Relaxed structures from a DFT study of a vacancy of Al in Al2O3 (R-3c)

They can include metastable forms and reference structures, such as a clean host or a free molecule. Learned potentials proposed many of the starting structures, and made any amorphous part.

A periodic cell (Al75O114, charge -1, net moment 2 μB), relaxed in HSE06:
189
Lattice="4.7596 10.9917 -4.3321 7.1393 -9.6178 -4.3321 -11.8989 -1.374 -4.3321" pbc="T T T"
Al 0.003 0.003 -11.067
Al -2.413 1.388 -10.678
Al 0.007 -2.758 -10.591
Al 2.395 1.36 -10.616
O -3.111 -5.38 -9.753
O -3.11 -2.84 -9.776
O 1.454 -0.002 -9.751
O -0.743 1.264 -9.763
O 4.023 1.268 -9.781
O -3.11 2.854 -9.775
O 1.647 2.852 -9.761
O -0.924 4.119 -9.752
O -0.926 -4.125 -9.742
O 1.654 -2.866 -9.742
O -0.716 -1.282 -9.735
O 4.029 -1.265 -9.73
O -3.108 5.385 -9.743
O -3.164 0.033 -9.6
O 6.222 0.005 -9.63
Al -4.772 -5.479 -8.923
Al 0.006 -5.497 -8.9
Al 2.381 -1.381 -8.909
Al 7.159 -1.417 -8.911
Al -0.002 2.739 -8.923
Al -4.761 2.75 -8.892
Al 4.709 2.751 -8.912
Al -2.376 6.878 -8.899
Al -2.334 -1.469 -8.844
Al 7.138 1.372 -8.666
Al -4.837 0.002 -8.521
Al -4.743 -8.233 -8.433
Al -2.385 -4.152 -8.428
Al 2.384 -4.13 -8.412
Al 0.013 0.002 -8.442
Al 4.734 -0.037 -8.422
Al 9.571 -0.006 -8.427
Al -2.377 4.123 -8.426
Al 2.373 4.121 -8.423
Al -4.745 8.26 -8.408
O 7.88 -0.093 -7.683
O 5.496 1.494 -7.702
O 8.082 2.744 -7.688
O -3.841 -9.618 -7.591
O -6.406 -8.34 -7.604
O -1.669 -8.343 -7.598
O -4.034 -6.751 -7.588
O 0.732 -6.763 -7.552
O -6.22 -5.498 -7.584
O -1.458 -5.502 -7.579
O 3.296 -5.507 -7.571
O -4.038 -4.236 -7.597
O 0.727 -4.235 -7.573
O 5.488 -4.237 -7.584
O -1.645 -2.665 -7.577
O 3.108 -2.642 -7.571
O 7.869 -2.636 -7.598
O -3.82 -1.376 -7.579
O 0.917 -1.376 -7.58
O 5.675 -1.379 -7.551
O 10.453 -1.381 -7.579
O -6.435 -0.118 -7.56
O -1.655 -0.112 -7.615
O 3.096 -0.115 -7.583
O -4.026 1.479 -7.587
O 0.732 1.485 -7.591
O 10.259 1.486 -7.552
O -1.467 2.739 -7.581
O 3.298 2.751 -7.602
O -4.019 4.005 -7.572
O 0.719 4.004 -7.59
O -6.404 5.609 -7.574
O -1.653 5.608 -7.582
O 3.107 5.606 -7.583
O -3.834 6.871 -7.576
O 0.92 6.853 -7.593
O -6.405 8.132 -7.575
O -1.635 8.144 -7.559
O -4.02 9.738 -7.583
O -6.444 -2.663 -7.549
O -6.223 2.777 -7.532
O 5.487 4.024 -7.546
Al -4.773 -2.738 -6.758
Al -2.405 1.354 -6.764
Al -7.136 -6.859 -6.735
Al -2.387 -6.878 -6.74
Al 2.348 -6.892 -6.651
Al 0.001 -2.748 -6.726
Al 4.774 -2.744 -6.721
Al 9.499 -2.74 -6.746
Al -7.137 1.368 -6.741
Al 2.405 1.391 -6.745
Al -4.75 5.492 -6.731
Al -0.003 5.496 -6.743
Al 4.748 5.48 -6.712
Al -2.251 9.719 -6.733
Al -4.76 -5.491 -6.265
Al -0.007 -5.492 -6.255
Al 4.757 -5.488 -6.273
Al -7.142 -1.368 -6.254
Al 2.382 -1.374 -6.26
Al 7.109 -1.236 -6.268
Al -4.777 2.734 -6.255
Al 0.008 2.746 -6.275
Al 4.912 2.687 -6.263
Al -9.512 2.753 -6.269
Al -2.383 6.898 -6.258
Al 2.386 6.881 -6.274
Al -2.422 -1.38 -6.224
Al 7.133 6.875 -6.247
O 3.846 -6.858 -5.457
O -3.302 -2.792 -5.455
O -7.903 0.125 -5.457
O 6.422 -8.127 -5.426
O -0.931 -6.86 -5.418
O -3.112 -5.615 -5.42
O 1.642 -5.594 -5.395
O 6.411 -5.604 -5.427
O -5.493 -4.025 -5.413
O -0.73 -4.01 -5.411
O 4.027 -4.012 -5.411
O -8.069 -2.744 -5.405
O 1.446 -2.741 -5.41
O 6.214 -2.738 -5.42
O -10.258 -1.486 -5.42
O -5.495 -1.511 -5.442
O -0.743 -1.481 -5.422
O 4.015 -1.495 -5.407
O -3.097 0.127 -5.422
O 1.658 0.112 -5.421
O -10.443 1.38 -5.426
O -5.67 1.375 -5.407
O -0.899 1.357 -5.437
O 3.857 1.365 -5.441
O -7.87 2.644 -5.408
O -3.116 2.631 -5.394
O 1.656 2.634 -5.426
O -5.48 4.234 -5.4
O -0.729 4.224 -5.422
O 4.047 4.226 -5.413
O -3.298 5.498 -5.412
O 1.46 5.492 -5.426
O 6.224 5.516 -5.393
O -0.732 6.743 -5.417
O 4.03 6.759 -5.411
O 1.651 8.348 -5.445
O 6.412 8.361 -5.412
O 3.838 9.619 -5.401
O 4.021 -9.717 -5.326
O 1.669 -8.116 -5.302
O 6.399 0.059 -5.29
O 6.398 2.695 -5.298
Al 4.786 -8.203 -4.613
Al -2.386 -4.126 -4.572
Al 2.375 -4.103 -4.564
Al -9.515 -0.003 -4.581
Al 0.026 -0.019 -4.576
Al 4.76 -0.014 -4.562
Al -2.377 4.132 -4.566
Al 2.402 4.12 -4.594
Al 4.769 8.242 -4.575
Al -4.809 -0.062 -4.478
Al -2.278 1.366 -4.156
Al -4.753 -2.755 -4.109
Al -0.023 -2.756 -4.071
Al 4.758 -2.745 -4.09
Al -7.147 1.372 -4.103
Al 2.391 1.376 -4.102
Al 0.009 5.49 -4.094
Al 4.761 5.49 -4.083
Al 2.356 -6.829 -4.045
O -3.992 -1.299 -3.384
O -6.276 0.017 -3.367
O -3.991 1.397 -3.399
O 0.718 -1.265 -3.251
O 3.286 -0.006 -3.258
O 0.728 1.257 -3.262
O -1.626 2.859 -3.273
O 3.109 2.867 -3.262
O 0.929 4.122 -3.257
O 3.113 -5.371 -3.243
O 0.916 -4.124 -3.238
O -1.665 -2.853 -3.249
O 3.099 -2.86 -3.245
O -1.477 0.009 -3.227
O 3.105 5.39 -3.248
Al 2.377 -1.37 -2.399
Al -2.517 -1.334 -2.405
Al 0.013 2.75 -2.417
Al -0.016 -0.016 -1.926

A periodic cell (Al75O114, charge -3), relaxed in HSE06:
189
Lattice="4.7596 10.9917 -4.3321 7.1393 -9.6178 -4.3321 -11.8989 -1.374 -4.3321" pbc="T T T"
Al -0.009 0.015 -11.049
Al 0.002 -2.748 -10.584
Al -2.503 1.276 -10.6
Al 2.391 1.361 -10.615
O -3.111 -5.383 -9.756
O -3.108 -2.849 -9.774
O -0.734 1.256 -9.751
O 4.015 1.267 -9.776
O -3.116 2.855 -9.774
O 1.647 2.856 -9.762
O -0.921 4.12 -9.756
O -0.92 -4.125 -9.747
O 1.653 -2.865 -9.74
O -0.708 -1.275 -9.73
O 4.024 -1.266 -9.729
O 1.461 0 -9.744
O -3.105 5.388 -9.747
O -3.214 -0.011 -9.637
O 6.214 0.002 -9.632
O 8.792 1.258 -9.632
Al -4.769 -5.478 -8.925
Al 0.005 -5.501 -8.9
Al -2.376 -1.37 -8.879
Al 2.376 -1.381 -8.902
Al 7.162 -1.416 -8.914
Al -4.763 2.75 -8.879
Al -0.009 2.731 -8.925
Al 4.712 2.751 -8.914
Al -2.377 6.877 -8.9
Al 7.14 1.375 -8.666
Al -4.759 0.001 -8.626
Al -4.754 -8.235 -8.429
Al -2.384 -4.116 -8.431
Al 2.391 -4.139 -8.406
Al -0.002 0.001 -8.419
Al 4.734 -0.04 -8.418
Al 9.568 -0.002 -8.418
Al -2.381 4.116 -8.431
Al 2.371 4.122 -8.429
Al -4.749 8.262 -8.407
O 7.865 -0.114 -7.7
O 5.488 1.491 -7.7
O 8.067 2.747 -7.7
O -3.84 -9.616 -7.588
O -6.403 -8.35 -7.603
O -1.67 -8.341 -7.602
O -4.032 -6.751 -7.591
O 0.73 -6.767 -7.558
O -6.222 -5.506 -7.584
O -1.458 -5.491 -7.585
O 3.306 -5.504 -7.581
O -4.041 -4.234 -7.597
O 0.733 -4.234 -7.576
O 5.491 -4.231 -7.588
O -1.638 -2.648 -7.588
O 3.111 -2.642 -7.569
O 7.869 -2.644 -7.603
O -3.82 -1.379 -7.578
O 0.927 -1.38 -7.574
O 5.671 -1.386 -7.556
O 10.452 -1.381 -7.576
O -6.423 -0.123 -7.578
O 3.098 -0.115 -7.576
O -4.034 1.504 -7.578
O 0.741 1.487 -7.584
O 10.266 1.483 -7.556
O -1.45 2.74 -7.597
O 3.295 2.753 -7.603
O -4.025 4.028 -7.588
O 0.725 4.006 -7.591
O 5.484 4.028 -7.556
O -6.406 5.615 -7.574
O -1.653 5.605 -7.585
O 3.11 5.605 -7.588
O 0.921 6.846 -7.602
O -3.838 6.873 -7.576
O -6.405 8.137 -7.569
O -1.642 8.138 -7.558
O -4.024 9.737 -7.581
O -6.442 -2.668 -7.536
O -1.606 -0.123 -7.536
O -6.228 2.793 -7.536
Al -4.762 -2.716 -6.754
Al -7.11 1.362 -6.754
Al -2.404 1.356 -6.754
Al 2.404 -7.025 -6.732
Al -7.134 -6.897 -6.739
Al -2.381 -6.868 -6.748
Al -0.008 -2.749 -6.729
Al 4.777 -2.746 -6.717
Al 9.494 -2.737 -6.739
Al 2.402 1.392 -6.739
Al -4.753 5.49 -6.729
Al 0.001 5.495 -6.748
Al 4.753 5.481 -6.717
Al -2.256 9.717 -6.732
Al -4.765 -5.488 -6.271
Al 0.027 -5.505 -6.26
Al 4.743 -5.497 -6.283
Al 2.379 -1.374 -6.251
Al 7.117 -1.217 -6.268
Al -0.002 2.74 -6.271
Al 4.907 2.691 -6.268
Al -9.509 2.75 -6.271
Al -2.383 6.898 -6.26
Al 2.388 6.886 -6.283
Al 7.14 6.873 -6.251
Al -7.113 -1.355 -6.245
Al -2.408 -1.361 -6.245
Al -4.755 2.717 -6.245
O -3.289 -2.792 -5.464
O -7.912 0.125 -5.464
O -3.075 2.669 -5.464
O 6.422 -8.127 -5.424
O -0.931 -6.862 -5.424
O 3.85 -6.856 -5.444
O -3.111 -5.614 -5.425
O 1.652 -5.598 -5.397
O 6.41 -5.6 -5.43
O -5.493 -4.026 -5.411
O -0.722 -4.02 -5.416
O 4.029 -4.012 -5.412
O -8.067 -2.739 -5.403
O 1.452 -2.745 -5.408
O 6.215 -2.739 -5.419
O -10.259 -1.485 -5.416
O -5.484 -1.502 -5.421
O -0.732 -1.495 -5.403
O 4.009 -1.495 -5.398
O -3.095 0.124 -5.421
O 1.647 0.114 -5.415
O -10.445 1.381 -5.425
O -5.698 1.38 -5.421
O -0.905 1.379 -5.411
O 3.846 1.37 -5.442
O -7.879 2.65 -5.411
O 1.654 2.639 -5.424
O -5.477 4.235 -5.403
O -0.72 4.235 -5.425
O 4.041 4.233 -5.419
O -3.296 5.507 -5.416
O 1.465 5.495 -5.43
O 6.22 5.521 -5.398
O -0.73 6.747 -5.424
O 4.031 6.762 -5.412
O 1.657 8.34 -5.444
O 6.416 8.361 -5.408
O 3.845 9.614 -5.397
O 1.655 -8.128 -5.3
O 6.358 0.043 -5.305
O 6.378 2.718 -5.305
Al 4.787 -8.202 -4.581
Al -2.38 -4.119 -4.581
Al 2.376 -4.113 -4.57
Al -9.516 0.001 -4.581
Al -0.006 -0.001 -4.568
Al -2.381 4.12 -4.581
Al 2.401 4.123 -4.593
Al 4.769 8.245 -4.57
Al 4.761 -0.003 -4.547
Al -4.759 0.001 -4.374
Al 2.358 -6.826 -4.086
Al -4.755 -2.748 -4.121
Al -0.02 -2.747 -4.074
Al 4.762 -2.745 -4.086
Al -7.141 1.372 -4.121
Al -2.38 1.379 -4.121
Al 2.387 1.376 -4.099
Al 0.005 5.489 -4.097
Al 4.761 5.494 -4.086
O -3.997 -1.343 -3.363
O -6.303 0.012 -3.363
O -3.976 1.333 -3.363
O 3.286 -0.003 -3.256
O 0.734 1.262 -3.253
O -1.628 2.871 -3.27
O 3.114 2.87 -3.264
O 0.929 4.121 -3.259
O 3.103 5.395 -3.252
O 3.111 -5.372 -3.244
O 0.917 -4.119 -3.237
O -1.659 -2.857 -3.248
O 3.102 -2.859 -3.242
O 0.728 -1.264 -3.244
O -1.465 0.005 -3.226
Al 2.383 -1.365 -2.397
Al -2.526 -1.315 -2.399
Al 0.003 2.75 -2.416
Al -0.021 -0.017 -1.928
